Relaxed point defects in Zn3BeS4 (R3m)

Each is one defect in a periodic cell, named by the atoms that it adds and removes. Nearby atoms may have rearranged, and its site needn't be the most stable one. Unless it was free, the lattice is the bulk crystal's, which may come from another functional.

One interstitial Be atom (Be8S28Zn21, charge +1, atomic moments summing to 0.3 μB), loosely relaxed in r2SCAN:
57
Lattice="-9.3054 3.2235 0 -1.8611 9.6705 0 0 -4.298 -12.1981" pbc="T T T"
S -1.866 -3.223 -11.393
S -7.43 0.002 -11.389
S -3.716 0.002 -11.38
S -9.307 3.217 -11.38
S -5.579 3.229 -11.379
S -1.867 3.258 -11.369
S -7.459 6.428 -11.354
Be -7.04 -0.176 -9.407
Be -1.873 3.866 -9.425
Be -7.797 6.173 -9.359
Be -3.707 -0.002 -9.302
Be -9.289 3.201 -9.312
Be -5.588 3.23 -9.305
Be -3.732 6.392 -9.327
S -5.52 1.085 -8.662
S -7.496 4.227 -8.656
S -3.775 4.363 -8.654
S -9.278 7.557 -8.658
S -1.851 0.874 -8.579
S -9.448 1.13 -8.585
S -5.452 7.605 -8.592
Be -1.86 -1.087 -7.847
Zn -5.576 1.082 -6.331
Zn -7.453 4.29 -6.327
Zn -3.73 4.3 -6.333
Zn -9.298 7.531 -6.317
Zn -5.696 7.463 -6.251
Zn -9.228 1.022 -6.236
Zn -1.858 1.181 -6.247
S -1.874 -1.079 -5.563
S -7.423 2.157 -5.469
S -3.741 2.165 -5.47
S -5.592 5.341 -5.464
S -1.862 5.339 -5.467
S -9.276 5.396 -5.479
S -7.469 8.623 -5.46
Zn -9.301 5.384 -3.152
Zn -7.433 2.14 -3.142
Zn -3.712 2.153 -3.144
Zn -5.59 5.364 -3.134
Zn -1.857 5.364 -3.139
Zn -7.461 8.591 -3.133
Zn -3.722 8.588 -3.1
S -9.296 3.23 -2.357
S -5.575 3.214 -2.314
S -1.851 3.218 -2.318
S -7.441 6.445 -2.313
S -3.718 6.442 -2.322
S -9.313 9.668 -2.312
S -5.582 9.669 -2.333
Zn -0.009 0.01 -0.035
Zn -5.567 3.213 -0.009
Zn -1.864 3.219 -0.012
Zn -7.437 6.456 -0.005
Zn -3.717 6.453 0.001
Zn -9.334 9.665 -0.003
Zn -5.591 9.672 -0.008

S in place of one Zn atom (Be7S29Zn20, charge +2), loosely relaxed in r2SCAN:
56
Lattice="-9.3054 3.2235 0 -1.8611 9.6705 0 0 -4.298 -12.1981" pbc="T T T"
Zn -1.862 -1.077 -12.179
Zn -7.438 2.144 -12.195
Zn -11.158 8.595 -12.178
Zn -5.598 5.363 -12.148
S -1.859 -3.23 -11.383
S -7.442 0.002 -11.377
S -3.742 -0.012 -11.417
S -9.298 3.223 -11.398
S -5.583 3.211 -11.368
S -1.864 3.216 -11.397
S -7.452 6.447 -11.373
Be -7.445 -0.013 -9.301
Be -3.759 -0.023 -9.344
Be -9.286 3.207 -9.324
Be -5.588 3.21 -9.293
Be -1.871 3.236 -9.32
Be -7.465 6.437 -9.298
Be -3.725 6.437 -9.306
S -1.883 1.05 -8.842
S -9.311 1.081 -8.681
S -5.58 1.062 -8.671
S -7.449 4.295 -8.681
S -3.717 4.284 -8.676
S -9.322 7.517 -8.67
S -5.58 7.516 -8.694
Zn -5.644 0.99 -6.388
Zn -9.195 1.083 -6.409
Zn -7.405 4.292 -6.391
Zn -3.675 4.345 -6.398
Zn -5.679 7.459 -6.425
Zn -9.353 7.563 -6.379
S -1.917 1.018 -6.184
S -7.405 2.174 -5.474
S -5.542 5.356 -5.489
S -1.876 5.43 -5.471
S -7.447 8.551 -5.472
S -1.906 -0.951 -5.439
S -3.693 2.079 -5.421
S -9.225 5.424 -5.396
Zn -5.582 5.373 -3.153
Zn -7.436 2.129 -3.14
Zn -1.857 5.398 -3.134
Zn -7.466 8.578 -3.134
Zn -3.7 2.139 -2.991
Zn -9.302 5.384 -3.047
Zn -3.72 8.625 -2.944
S -9.273 3.229 -2.308
S -5.585 3.228 -2.344
S -1.85 3.252 -2.308
S -7.422 6.444 -2.318
S -3.726 6.448 -2.334
S -9.303 9.668 -2.32
S -5.612 9.658 -2.285
Zn -5.605 3.21 -0.013
Zn -3.73 6.443 -0.001
Zn -9.304 9.67 -0.003

S in place of one Zn atom (Be7S29Zn20, charge +1, atomic moments summing to 0.7 μB), relaxed in r2SCAN:
56
Lattice="-9.3054 3.2235 0 -1.8611 9.6705 0 0 -4.298 -12.1981" pbc="T T T"
Zn -5.6 -1.074 -12.194
Zn -3.717 2.135 -12.188
Zn -5.589 5.367 -12.157
S -1.857 -3.216 -11.384
S -7.448 0.014 -11.382
S -3.725 -0.02 -11.403
S -9.285 3.224 -11.41
S -5.566 3.217 -11.367
S -1.86 3.239 -11.415
S -7.446 6.451 -11.381
Be -7.446 0 -9.304
Be -3.686 0.015 -9.318
Be -5.589 3.222 -9.289
Be -1.845 3.198 -9.327
Be -9.33 3.254 -9.323
Be -7.449 6.447 -9.301
Be -3.718 6.44 -9.3
S -1.853 1.087 -8.816
S -9.318 1.097 -8.679
S -5.574 1.077 -8.683
S -7.443 4.306 -8.688
S -3.703 4.28 -8.691
S -9.301 7.539 -8.683
S -5.57 7.516 -8.685
Zn -5.664 1.031 -6.399
Zn -9.268 1.083 -6.396
Zn -7.423 4.296 -6.39
Zn -3.657 4.298 -6.411
Zn -5.7 7.407 -6.409
Zn -9.317 7.592 -6.384
S -1.989 0.939 -5.877
S -7.46 2.168 -5.493
S -5.524 5.292 -5.491
S -1.874 5.411 -5.482
S -7.43 8.598 -5.49
S -1.99 -1.135 -5.385
S -3.783 2.089 -5.385
S -9.135 5.507 -5.44
Zn -7.454 2.133 -3.164
Zn -5.581 5.365 -3.162
Zn -7.457 8.588 -3.161
Zn -9.262 5.4 -3.136
Zn -1.851 5.378 -3.148
Zn -3.736 2.154 -2.999
Zn -3.727 8.585 -2.995
S -9.293 3.243 -2.337
S -5.617 3.229 -2.316
S -1.838 3.226 -2.336
S -3.718 6.419 -2.314
S -7.406 6.46 -2.315
S -9.3 9.67 -2.327
S -5.602 9.66 -2.285
Zn -9.305 3.239 -0.011
Zn -1.845 3.229 -0.01
Zn -7.421 6.454 -0.005
Zn -9.308 9.674 -0.007

S in place of one Be atom (Be6S29Zn21, charge +2), relaxed in r2SCAN:
56
Lattice="-9.3054 3.2235 0 -1.8611 9.6705 0 0 -4.298 -12.1981" pbc="T T T"
S -3.736 0.017 -11.354
S -9.277 3.249 -11.363
S -7.462 6.483 -11.359
S -1.861 -3.19 -11.275
S -7.431 0.015 -11.347
S -5.574 3.203 -11.344
S -1.878 3.204 -11.347
Be -7.338 -0.048 -9.271
Be -3.725 0.103 -9.28
Be -1.827 3.125 -9.264
Be -5.644 3.159 -9.265
Be -9.259 3.345 -9.285
Be -7.562 6.439 -9.282
S -3.701 6.496 -9.258
S -5.58 1.036 -8.61
S -1.835 1.051 -8.636
S -9.063 1.24 -8.604
S -3.752 3.97 -8.576
S -7.432 4.344 -8.648
S -9.346 7.514 -8.638
S -5.813 7.691 -8.603
Zn -5.588 1.073 -6.265
Zn -1.845 1.084 -6.297
Zn -7.453 4.311 -6.311
Zn -9.311 7.507 -6.304
Zn -9.298 1.082 -6.244
Zn -3.724 4.261 -6.25
Zn -5.603 7.538 -6.24
S -1.862 -1.066 -5.471
S -7.44 2.172 -5.458
S -9.298 5.371 -5.457
S -5.576 5.373 -5.493
S -1.863 5.368 -5.492
S -3.716 2.119 -5.442
S -7.465 8.6 -5.447
Zn -5.588 5.376 -3.169
Zn -1.858 5.371 -3.171
Zn -3.738 2.145 -3.13
Zn -7.452 2.162 -3.139
Zn -9.288 5.385 -3.143
Zn -7.453 8.605 -3.128
Zn -3.716 8.571 -3.142
S -9.324 3.24 -2.286
S -5.589 3.236 -2.319
S -1.86 3.212 -2.304
S -3.718 6.429 -2.324
S -7.434 6.455 -2.305
S -9.316 9.68 -2.318
S -5.561 9.669 -2.286
Zn -5.581 3.248 -0.029
Zn -1.857 3.424 -0.044
Zn -7.439 6.446 -0.014
Zn -3.727 6.451 -0.035
Zn -5.752 9.579 -0.019
Zn -9.313 9.688 -0.025
Zn -11.018 12.806 -0.021

S in place of one Be atom (Be6S29Zn21, charge -2), loosely relaxed in r2SCAN:
56
Lattice="-9.3054 3.2235 0 -1.8611 9.6705 0 0 -4.298 -12.1981" pbc="T T T"
Zn -7.387 2.138 -12.193
Zn -5.501 -1.075 -12.091
Zn -9.252 5.391 -12.145
S -1.781 -3.197 -11.462
S -3.634 0.101 -11.457
S -7.392 -0.008 -11.391
S -9.244 3.229 -11.399
S -5.551 3.259 -11.401
S -1.814 3.264 -11.41
S -7.344 6.422 -11.341
Be -3.66 0.364 -9.383
Be -7.476 0.034 -9.271
Be -9.211 3.15 -9.289
Be -5.545 3.215 -9.271
Be -1.864 3.252 -9.271
Be -7.08 6.194 -9.275
S -1.764 1.129 -8.707
S -9.152 1.158 -8.681
S -5.625 1.196 -8.702
S -7.444 4.204 -8.652
S -9.408 7.551 -8.667
S -3.728 4.033 -8.634
S -5.166 6.587 -8.584
S -4.376 -1.279 -8.495
Zn -9.257 1.042 -6.439
Zn -5.557 0.997 -6.377
Zn -1.857 1.044 -6.399
Zn -3.714 4.214 -6.382
Zn -9.328 7.501 -6.39
Zn -7.424 4.231 -6.328
Zn -5.572 7.414 -6.312
S -1.837 -1.117 -5.566
S -7.401 2.088 -5.461
S -3.707 2.068 -5.463
S -9.292 5.334 -5.515
S -1.875 5.357 -5.502
S -5.563 5.258 -5.407
S -7.47 8.531 -5.423
Zn -3.69 8.593 -3.258
Zn -7.376 2.116 -3.16
Zn -3.689 2.11 -3.156
Zn -9.285 5.357 -3.201
Zn -1.844 5.38 -3.2
Zn -5.564 5.304 -3.121
Zn -7.452 8.56 -3.137
S -9.258 3.199 -2.4
S -1.829 3.232 -2.37
S -3.705 6.462 -2.374
S -5.551 9.621 -2.365
S -7.42 6.403 -2.315
S -9.293 9.65 -2.283
S -5.533 3.176 -2.247
Zn -9.296 3.274 -0.062
Zn -3.681 6.541 -0.065
Zn -1.797 3.191 -0.026
Zn -5.452 9.716 -0.035

S in place of one Be atom (Be6S29Zn21, charge -4), loosely relaxed in r2SCAN:
56
Lattice="-9.3054 3.2235 0 -1.8611 9.6705 0 0 -4.298 -12.1981" pbc="T T T"
Zn -5.561 -1.031 -12.179
Zn -5.524 5.472 -12.158
Zn -1.85 -1.104 -12.083
S -1.815 3.254 -11.454
S -7.444 0.024 -11.439
S -3.717 0.115 -11.416
S -9.272 3.309 -11.414
S -5.616 3.276 -11.428
S -7.457 6.494 -11.401
S -1.849 -3.199 -11.305
Be -7.481 0.053 -9.305
Be -3.943 0.203 -9.308
Be -1.817 3.004 -9.337
Be -5.595 3.146 -9.314
Be -9.041 3.349 -9.268
Be -7.536 6.674 -9.279
S -6.062 7.956 -8.751
S -1.592 0.962 -8.689
S -5.757 1.073 -8.709
S -8.865 1.428 -8.73
S -3.683 3.171 -8.662
S -7.293 4.518 -8.665
S -9.46 7.558 -8.68
S -3.834 6.059 -7.879
Zn -2.254 7.247 -6.691
Zn -5.337 7.296 -6.636
Zn -3.734 4.313 -6.489
Zn -5.634 1.055 -6.362
Zn -1.858 1.092 -6.397
Zn -7.414 4.244 -6.334
Zn -9.262 7.563 -6.341
S -1.868 -1.015 -5.469
S -7.516 2.093 -5.524
S -3.738 2.138 -5.474
S -9.293 5.381 -5.497
S -7.344 8.557 -5.534
S -1.792 5.309 -5.372
S -5.66 5.302 -5.306
Zn -7.413 2.201 -3.266
Zn -7.423 8.625 -3.266
Zn -3.699 2.152 -3.191
Zn -9.332 5.405 -3.195
Zn -3.714 8.639 -3.204
Zn -5.621 5.381 -3.079
Zn -1.83 5.386 -3.128
S -9.264 9.72 -2.366
S -5.56 3.221 -2.291
S -1.864 3.242 -2.257
S -9.279 3.252 -2.341
S -7.482 6.497 -2.314
S -3.715 6.491 -2.325
S -5.58 9.683 -2.306
Zn -9.275 9.716 -0.078
Zn -0.072 0.077 0
Zn -7.466 6.482 -0.011
Zn -3.722 6.544 -0.014

S in place of one Be atom (Be6S29Zn21, charge +1, atomic moments summing to 0.7 μB), loosely relaxed in r2SCAN:
56
Lattice="-9.3054 3.2235 0 -1.8611 9.6705 0 0 -4.298 -12.1981" pbc="T T T"
Zn -5.689 5.31 -12.153
Zn -11.065 8.526 -12.187
S -1.835 -3.142 -11.357
S -7.423 0.004 -11.358
S -3.729 0.014 -11.354
S -9.28 3.245 -11.363
S -7.465 6.469 -11.353
S -5.577 3.202 -11.333
S -1.878 3.201 -11.341
Be -7.336 -0.062 -9.273
Be -3.766 0.062 -9.263
Be -9.218 3.321 -9.275
Be -7.571 6.455 -9.262
S -3.662 6.847 -9.308
Be -1.896 3.108 -9.239
Be -5.589 3.159 -9.237
S -5.598 1.039 -8.617
S -1.83 0.997 -8.647
S -8.98 1.232 -8.618
S -3.739 3.93 -8.563
S -7.421 4.355 -8.649
S -9.377 7.495 -8.639
S -5.91 7.694 -8.592
Zn -9.281 1.082 -6.259
Zn -5.584 1.064 -6.278
Zn -1.855 1.066 -6.322
Zn -3.728 4.232 -6.296
Zn -7.451 4.304 -6.322
Zn -9.317 7.502 -6.312
Zn -5.621 7.523 -6.262
S -1.865 -1.087 -5.484
S -9.306 5.358 -5.462
S -5.572 5.358 -5.497
S -1.875 5.367 -5.506
S -3.714 2.095 -5.426
S -7.431 2.17 -5.444
S -7.474 8.594 -5.431
Zn -5.583 5.371 -3.179
Zn -1.862 5.382 -3.191
Zn -3.723 8.581 -3.151
Zn -3.733 2.133 -3.126
Zn -7.452 2.164 -3.127
Zn -9.298 5.38 -3.146
Zn -7.449 8.604 -3.116
S -9.326 3.238 -2.28
S -5.583 3.233 -2.313
S -1.861 3.233 -2.327
S -7.433 6.444 -2.308
S -3.721 6.436 -2.32
S -9.32 9.678 -2.313
S -5.561 9.665 -2.253
Zn -5.568 3.231 -0.015
Zn -1.855 3.373 -0.049
Zn -7.439 6.448 -0.007
Zn -3.728 6.452 -0.015
Zn -9.318 9.684 -0.011

S in place of one Be atom (Be6S29Zn21, charge -1, atomic moments summing to 0.7 μB), loosely relaxed in r2SCAN:
56
Lattice="-9.3054 3.2235 0 -1.8611 9.6705 0 0 -4.298 -12.1981" pbc="T T T"
Zn -5.533 -1.065 -12.142
Zn -9.263 5.381 -12.147
S -1.83 -3.228 -11.539
S -7.406 -0.004 -11.378
S -3.67 0.03 -11.368
S -9.259 3.233 -11.387
S -5.569 3.205 -11.387
S -1.835 3.223 -11.389
S -7.337 6.422 -11.389
Be -6.72 6.087 -9.436
Be -3.705 0.196 -9.284
Be -5.589 3.076 -9.261
Be -9.206 3.219 -9.278
Be -1.862 3.223 -9.268
Be -7.525 0.013 -9.249
S -4.689 6.298 -8.985
S -5.599 1.033 -8.653
S -1.793 1.086 -8.68
S -9.11 1.254 -8.662
S -7.357 4.241 -8.655
S -9.534 7.635 -8.661
S -3.772 3.9 -8.627
S -6.011 7.935 -8.48
Zn -9.272 1.104 -6.424
Zn -1.854 1.096 -6.368
Zn -3.717 4.268 -6.367
Zn -9.383 7.558 -6.415
Zn -5.594 1.1 -6.327
Zn -7.441 4.307 -6.332
Zn -5.65 7.613 -6.181
S -1.838 -1.054 -5.511
S -3.717 2.133 -5.451
S -9.302 5.406 -5.517
S -5.57 5.401 -5.514
S -1.907 5.42 -5.493
S -7.433 2.18 -5.442
S -7.552 8.634 -5.423
Zn -9.304 5.377 -3.2
Zn -5.576 5.371 -3.188
Zn -1.86 5.396 -3.189
Zn -3.673 8.596 -3.198
Zn -7.404 2.158 -3.14
Zn -3.708 2.152 -3.143
Zn -7.483 8.595 -3.128
S -5.565 9.642 -2.4
S -9.275 3.237 -2.339
S -5.554 3.24 -2.284
S -1.84 3.248 -2.342
S -7.438 6.433 -2.334
S -3.72 6.457 -2.333
S -9.314 9.687 -2.279
Zn -5.52 9.63 -0.104
Zn -9.251 3.22 -0.007
Zn -1.819 3.234 -0.008
Zn -7.421 6.425 -0.012
Zn -3.697 6.469 -0.016

S in place of one Be atom (Be6S29Zn21, charge -3, atomic moments summing to 0.7 μB), relaxed in r2SCAN:
56
Lattice="-9.3054 3.2235 0 -1.8611 9.6705 0 0 -4.298 -12.1981" pbc="T T T"
Zn -0.023 -4.234 -12.195
Zn -5.514 -1.056 -12.184
Zn -1.804 -1.12 -12.173
Zn -7.418 2.172 -12.189
Zn -5.478 5.45 -12.176
S -7.384 0.009 -11.423
S -3.66 0.065 -11.418
S -1.789 3.237 -11.433
S -9.25 3.287 -11.415
S -5.556 3.26 -11.41
S -7.409 6.471 -11.393
S -1.81 -3.193 -11.346
Be -7.343 0.093 -9.312
Be -3.762 0.14 -9.313
Be -1.8 3.031 -9.322
Be -5.519 3.184 -9.298
Be -9.078 3.296 -9.292
Be -7.508 6.597 -9.279
S -1.701 0.962 -8.699
S -5.567 1.126 -8.694
S -8.811 1.372 -8.71
S -7.318 4.472 -8.663
S -9.402 7.529 -8.699
S -3.615 3.595 -8.63
S -6.095 7.956 -8.633
S -4.154 6.182 -8.02
Zn -2.422 7.207 -6.814
Zn -1.908 1.09 -6.385
Zn -3.806 4.376 -6.412
Zn -5.556 7.406 -6.408
Zn -9.31 7.536 -6.378
Zn -5.639 1.084 -6.335
Zn -7.451 4.224 -6.331
S -1.892 -1.038 -5.488
S -7.534 2.089 -5.528
S -3.755 2.15 -5.468
S -1.863 5.34 -5.48
S -9.329 5.374 -5.514
S -7.448 8.578 -5.477
S -5.688 5.306 -5.298
Zn -7.409 2.177 -3.275
Zn -3.706 2.139 -3.184
Zn -9.321 5.373 -3.204
Zn -1.859 5.39 -3.196
Zn -7.439 8.605 -3.194
Zn -3.694 8.621 -3.202
Zn -5.622 5.357 -3.056
S -9.296 9.697 -2.366
S -9.265 3.232 -2.343
S -5.563 3.198 -2.291
S -1.852 3.246 -2.329
S -7.48 6.469 -2.298
S -3.717 6.474 -2.328
S -5.567 9.663 -2.32
Zn -9.245 9.705 -0.07
Zn -3.676 6.505 -0.015

Zn in place of one S atom (Be7S27Zn22, charge +2), loosely relaxed in r2SCAN:
56
Lattice="-9.3054 3.2235 0 -1.8611 9.6705 0 0 -4.298 -12.1981" pbc="T T T"
S -1.858 -3.237 -11.379
S -7.445 0 -11.377
S -5.6 3.228 -11.375
S -7.426 6.453 -11.372
S -3.701 0.011 -11.325
S -9.317 3.233 -11.328
S -1.864 3.209 -11.326
Be -4.224 -0.295 -9.393
Be -8.802 2.928 -9.388
Be -1.857 3.805 -9.391
Be -7.437 0.008 -9.293
Be -5.525 3.232 -9.315
Be -7.459 6.393 -9.312
Be -3.754 6.482 -9.315
Zn -1.835 1.066 -8.919
S -9.276 1.042 -8.637
S -5.621 1.078 -8.65
S -7.373 4.254 -8.641
S -3.723 4.377 -8.643
S -5.64 7.471 -8.64
S -9.29 7.568 -8.644
Zn -9.263 1.077 -6.288
Zn -5.589 1.054 -6.298
Zn -7.406 4.266 -6.288
Zn -3.709 4.334 -6.292
Zn -9.316 7.545 -6.294
Zn -5.614 7.512 -6.291
Zn -1.861 1.063 -6.055
S -1.857 -1.111 -5.497
S -7.422 2.144 -5.454
S -3.737 2.168 -5.505
S -9.271 5.375 -5.513
S -5.572 5.373 -5.465
S -1.855 5.381 -5.461
S -7.447 8.596 -5.465
Zn -3.712 2.148 -3.152
Zn -9.304 5.374 -3.161
Zn -7.433 2.136 -3.133
Zn -5.581 5.377 -3.14
Zn -1.86 5.37 -3.138
Zn -7.458 8.611 -3.138
Zn -3.72 8.568 -3.143
S -9.302 3.219 -2.345
S -5.569 3.224 -2.325
S -1.851 3.222 -2.312
S -3.714 6.434 -2.296
S -7.45 6.453 -2.335
S -9.316 9.665 -2.289
S -5.572 9.667 -2.34
Zn -9.304 3.237 -0.058
Zn -7.437 6.429 -0.051
Zn -5.594 3.222 -0.037
Zn -1.86 3.186 -0.012
Zn -3.759 6.471 -0.004
Zn -9.278 9.692 0
Zn -5.584 9.667 -0.038

Zn in place of one S atom (Be7S27Zn22, charge +4), loosely relaxed in r2SCAN:
56
Lattice="-9.3054 3.2235 0 -1.8611 9.6705 0 0 -4.298 -12.1981" pbc="T T T"
S -1.871 -3.271 -11.332
S -7.448 -0.002 -11.325
S -3.736 0.001 -11.296
S -9.311 3.214 -11.285
S -1.848 3.22 -11.275
S -5.625 3.262 -11.316
S -7.383 6.464 -11.324
Zn -1.865 1.066 -10.653
Be -4.358 -0.361 -9.351
Be -8.675 2.854 -9.345
Be -1.853 3.96 -9.344
Be -7.451 6.39 -9.251
Be -3.768 6.487 -9.255
Be -7.445 0.004 -9.205
Be -5.524 3.25 -9.244
S -9.276 1.034 -8.604
S -5.63 1.079 -8.614
S -7.367 4.258 -8.61
S -3.723 4.402 -8.61
S -5.654 7.474 -8.613
S -9.28 7.579 -8.605
Zn -5.594 1.039 -6.255
Zn -7.408 4.255 -6.258
Zn -3.702 4.342 -6.258
Zn -5.65 7.517 -6.257
Zn -9.339 7.552 -6.252
Zn -9.263 1.079 -6.248
Zn -1.865 1.062 -5.727
S -1.875 -1.137 -5.486
S -3.756 2.18 -5.489
S -9.258 5.383 -5.511
S -5.577 5.375 -5.481
S -7.424 2.141 -5.45
S -1.864 5.388 -5.439
S -7.468 8.592 -5.444
Zn -7.436 2.144 -3.152
Zn -3.749 2.15 -3.155
Zn -9.276 5.373 -3.183
Zn -5.595 5.386 -3.191
Zn -1.857 5.37 -3.14
Zn -3.739 8.549 -3.149
Zn -7.441 8.62 -3.142
S -9.31 3.216 -2.354
S -1.851 3.208 -2.353
S -5.589 3.247 -2.333
S -3.724 6.419 -2.31
S -7.446 6.459 -2.333
S -9.311 9.671 -2.309
S -5.568 9.675 -2.336
Zn -1.887 3.042 -0.12
Zn -5.762 3.124 -0.114
Zn -9.308 3.437 -0.134
Zn -7.255 6.334 -0.116
Zn -3.866 6.56 -0.08
Zn -9.13 9.73 -0.083
Zn -5.582 9.665 -0.067

Zn in place of one S atom (Be7S27Zn22, charge -2), relaxed in r2SCAN:
56
Lattice="-9.3054 3.2235 0 -1.8611 9.6705 0 0 -4.298 -12.1981" pbc="T T T"
Zn -3.692 2.239 -12.038
S -1.858 -3.206 -11.403
S -7.408 -0.018 -11.359
S -9.298 3.195 -11.408
S -7.391 6.404 -11.394
S -3.723 -0.011 -11.257
S -1.77 3.254 -11.263
S -5.645 3.225 -11.211
Be -7.413 -0.015 -9.279
Be -9.321 3.203 -9.33
Be -7.432 6.412 -9.304
Be -3.729 6.421 -9.312
Be -3.722 -0.054 -9.223
Be -5.644 3.22 -9.193
Be -1.815 3.227 -9.229
S -9.3 1.059 -8.72
S -3.716 4.279 -8.653
S -5.591 1.054 -8.583
S -1.85 1.066 -8.642
S -7.522 4.275 -8.637
S -9.247 7.516 -8.633
S -5.581 7.47 -8.632
Zn -0.034 -2.182 -6.407
Zn -5.622 1.038 -6.251
Zn -1.891 1.063 -6.318
Zn -7.573 4.224 -6.319
Zn -3.751 4.238 -6.324
Zn -9.268 7.491 -6.312
Zn -5.589 7.451 -6.291
S -1.863 -1.089 -5.564
S -5.674 5.255 -5.616
S -1.862 5.335 -5.62
S -7.507 2.094 -5.445
S -3.747 2.102 -5.435
S -9.357 5.369 -5.431
S -7.426 8.554 -5.429
Zn -2.171 5.914 -3.373
Zn -5.456 5.117 -3.304
Zn -3.198 8.22 -3.243
Zn -3.638 1.979 -3.069
Zn -7.518 2.067 -3.079
Zn -9.441 5.582 -3.067
Zn -7.341 8.538 -3.064
S -2.021 3.476 -2.365
S -7.418 6.35 -2.35
S -5.318 9.423 -2.365
S -5.583 2.964 -2.308
S -9.26 3.387 -2.299
S -9.286 9.553 -2.336
Zn -4.074 6.35 -2.035
Zn -1.909 3.276 -0.064
Zn -7.393 6.42 -0.05
Zn -5.524 9.572 -0.056
Zn -5.536 3.218 -0.013
Zn -9.297 9.658 -0.042
Zn -11.157 12.878 -0.005

Zn in place of one S atom (Be7S27Zn22, charge -4), loosely relaxed in r2SCAN:
56
Lattice="-9.3054 3.2235 0 -1.8611 9.6705 0 0 -4.298 -12.1981" pbc="T T T"
S -1.856 -3.219 -11.392
S -7.436 0.005 -11.356
S -9.334 3.216 -11.382
S -7.443 6.467 -11.39
S -1.799 3.248 -11.282
S -5.665 3.265 -11.261
S -3.731 0.018 -11.239
Be -7.429 -0.008 -9.289
Be -9.334 3.216 -9.319
Be -1.841 3.21 -9.26
Be -7.443 6.443 -9.321
Be -3.724 6.427 -9.327
Be -3.719 -0.069 -9.233
Be -5.626 3.219 -9.242
S -9.303 1.065 -8.704
S -7.5 4.283 -8.659
S -3.719 4.28 -8.659
S -5.591 1.052 -8.601
S -1.859 1.068 -8.637
S -9.251 7.51 -8.645
S -5.576 7.468 -8.644
Zn -0.051 -2.166 -6.362
Zn -5.577 1.036 -6.257
Zn -1.87 1.022 -6.298
Zn -7.504 4.218 -6.327
Zn -3.712 4.268 -6.308
Zn -9.222 7.464 -6.311
Zn -5.495 7.483 -6.309
S -5.633 5.293 -5.621
S -1.791 5.326 -5.638
S -1.832 -1.08 -5.498
S -7.467 2.082 -5.478
S -3.724 2.133 -5.451
S -9.306 5.331 -5.457
S -7.383 8.545 -5.448
Zn -2.034 5.9 -3.313
Zn -5.437 6.058 -3.337
Zn -7.451 2.058 -3.072
Zn -9.361 5.21 -3.074
Zn -7.277 8.555 -3.056
Zn -3.788 2.204 -3.029
Zn -3.69 7.637 -2.678
S -1.822 3.214 -2.372
S -5.689 3.267 -2.351
S -9.337 3.089 -2.339
S -7.563 6.394 -2.288
S -9.197 9.557 -2.337
S -5.46 9.712 -2.342
Zn -3.783 5.234 -1.881
Zn -3.752 6.971 -0.325
Zn -9.289 3.203 -0.068
Zn -5.523 3.293 -0.062
Zn -1.955 3.275 -0.072
Zn -9.324 9.667 -0.058
Zn -5.593 9.659 -0.075
Zn -7.435 6.45 -0.019

Zn in place of one S atom (Be7S27Zn22, charge +1, atomic moments summing to 0.5 μB), relaxed in r2SCAN:
56
Lattice="-9.3054 3.2235 0 -1.8611 9.6705 0 0 -4.298 -12.1981" pbc="T T T"
Zn -3.748 2.139 -12.181
Zn -9.278 5.362 -12.19
S -1.857 -3.222 -11.382
S -7.449 0.003 -11.392
S -5.586 3.234 -11.387
S -7.435 6.453 -11.38
S -3.72 -0.005 -11.33
S -9.295 3.222 -11.334
S -1.857 3.214 -11.346
Be -1.846 3.822 -9.419
Be -4.041 -0.115 -9.273
Be -7.457 0.049 -9.302
Be -8.973 3.108 -9.277
Be -5.55 3.233 -9.313
Be -7.42 6.402 -9.311
Be -3.751 6.496 -9.302
Zn -1.857 0.653 -8.722
S -5.67 1.104 -8.66
S -7.328 4.288 -8.652
S -3.708 4.372 -8.662
S -5.636 7.479 -8.652
S -9.296 7.579 -8.655
S -9.287 1.05 -8.65
Zn -9.275 1.066 -6.317
Zn -5.597 1.066 -6.327
Zn -7.407 4.275 -6.32
Zn -3.702 4.321 -6.319
Zn -9.321 7.537 -6.315
Zn -5.613 7.502 -6.32
Zn -1.86 1.037 -6.124
S -1.862 -1.126 -5.479
S -7.438 2.149 -5.459
S -3.729 2.158 -5.515
S -9.279 5.369 -5.519
S -5.564 5.364 -5.471
S -1.855 5.375 -5.458
S -7.449 8.598 -5.487
Zn -3.715 2.149 -3.169
Zn -9.3 5.376 -3.174
Zn -5.582 5.368 -3.152
Zn -7.455 8.601 -3.166
Zn -7.435 2.139 -3.138
Zn -1.859 5.369 -3.136
Zn -3.722 8.564 -3.133
S -9.304 3.224 -2.346
S -5.57 3.22 -2.325
S -1.852 3.216 -2.319
S -3.718 6.429 -2.292
S -7.445 6.451 -2.34
S -9.307 9.664 -2.299
S -5.578 9.668 -2.343
Zn -9.306 3.236 -0.05
Zn -5.578 3.231 -0.018
Zn -1.857 3.218 -0.003
Zn -7.445 6.445 -0.036
Zn -5.584 9.678 -0.027
